Relaxed surfaces of Rh2SnAs (P21/c)

Miller indices refer to the conventional cell with roughly a = 7.4 Å, b = 6.4 Å, c = 5.7 Å, beta = 90.2°. A slab's termination, or an adsorbate's site, needn't be the most stable one. Unless it was free, the lattice is the bulk crystal's, which may come from another functional.

A (010) slab (8 As, 16 Rh and 8 Sn atoms), relaxed in RPBE:
32
Lattice="5.7674 0 0 0.0199 7.4996 0 0 0 26.5404" pbc="T T F"
As 1.769 6.597 7.119
Sn 1.732 2.846 7.518
Rh 0.135 5.061 8.235
Rh 0.15 0.604 8.321
Rh 2.957 5.065 8.617
Rh 2.932 0.616 8.693
Sn 4.543 2.841 9.103
As 4.624 6.543 9.636
As 1.264 0.884 10.454
Sn 1.236 4.621 10.645
Rh 2.9 2.557 11.333
Rh 2.89 6.696 11.445
Rh 5.741 2.463 11.768
Rh 5.765 6.782 11.933
Sn 4.194 4.595 12.67
As 4.026 0.946 12.829
As 1.761 6.554 13.711
Sn 1.593 2.904 13.871
Rh 0.022 0.717 14.607
Rh 0.046 5.037 14.773
Rh 2.897 0.804 15.095
Rh 2.887 4.943 15.207
Sn 4.551 2.878 15.895
As 4.523 6.616 16.087
As 1.163 0.956 16.904
Sn 1.245 4.658 17.438
Rh 2.855 6.884 17.847
Rh 2.83 2.434 17.924
Rh 5.638 6.896 18.22
Rh 5.652 2.438 18.305
Sn 4.055 4.654 19.023
As 4.019 0.902 19.422

A (010) slab with H added as an adsorbate (16 As, 1 H, 32 Rh and 16 Sn atoms), relaxed in RPBE with the first 32 atoms held:
65
Lattice="-5.7474 7.4996 0 -5.7873 -7.4996 0 0 0 26.5404" pbc="T T F"
As -9.786 -0.902 5.869
As -4.019 -0.902 5.869
Sn -4.055 -4.654 6.268
Sn -4.035 2.846 6.268
Rh -5.652 -2.438 6.985
Rh -5.632 5.061 6.985
Rh -5.638 -6.896 7.071
Rh -5.618 0.604 7.071
Rh -8.597 -2.434 7.367
Rh -2.83 -2.434 7.367
Rh -8.602 0.616 7.443
Rh -2.835 0.616 7.443
Sn -7.012 -4.658 7.853
Sn -6.992 2.841 7.853
As -6.93 -0.956 8.386
As -1.163 -0.956 8.386
As -10.271 0.884 9.204
As -4.503 0.884 9.204
Sn -4.551 -2.878 9.395
Sn -4.531 4.621 9.395
Rh -8.635 2.557 10.083
Rh -2.868 2.557 10.083
Rh -8.665 -0.804 10.195
Rh -2.897 -0.804 10.195
Rh -5.814 -5.037 10.518
Rh -5.794 2.463 10.518
Rh -5.789 -0.717 10.683
Rh -5.77 6.782 10.683
Sn -7.361 -2.904 11.42
Sn -7.341 4.595 11.42
As -7.508 0.946 11.579
As -1.741 0.946 11.579
As -9.792 -0.948 12.465
As -4.02 -0.932 12.459
Sn -4.183 -4.596 12.612
Sn -4.174 2.902 12.624
Rh -5.761 -6.776 13.348
Rh -5.747 0.724 13.363
Rh -5.729 -2.458 13.498
Rh -5.72 5.031 13.52
Rh -2.884 -2.549 13.946
Rh -8.635 0.804 13.862
Rh -2.864 0.802 13.855
Rh -8.664 -2.562 13.96
Sn -6.977 -4.614 14.634
Sn -6.993 2.877 14.661
As -7.022 -0.887 14.836
As -1.239 -0.881 14.845
As -10.367 0.939 15.654
As -4.591 0.965 15.663
Sn -4.554 -2.814 16.118
Sn -4.509 4.649 16.189
Rh -8.682 -0.633 16.605
Rh -2.917 -0.631 16.599
Rh -2.891 2.445 16.634
Rh -8.759 2.437 16.802
Rh -5.9 -0.6 16.968
Rh -5.883 6.895 16.99
Rh -5.862 -5.06 17.127
Rh -5.907 2.427 17.066
Sn -7.468 -2.851 17.818
Sn -7.441 4.661 17.778
H -4.286 -4.916 17.975
As -7.488 0.847 18.213
As -1.758 0.91 18.178
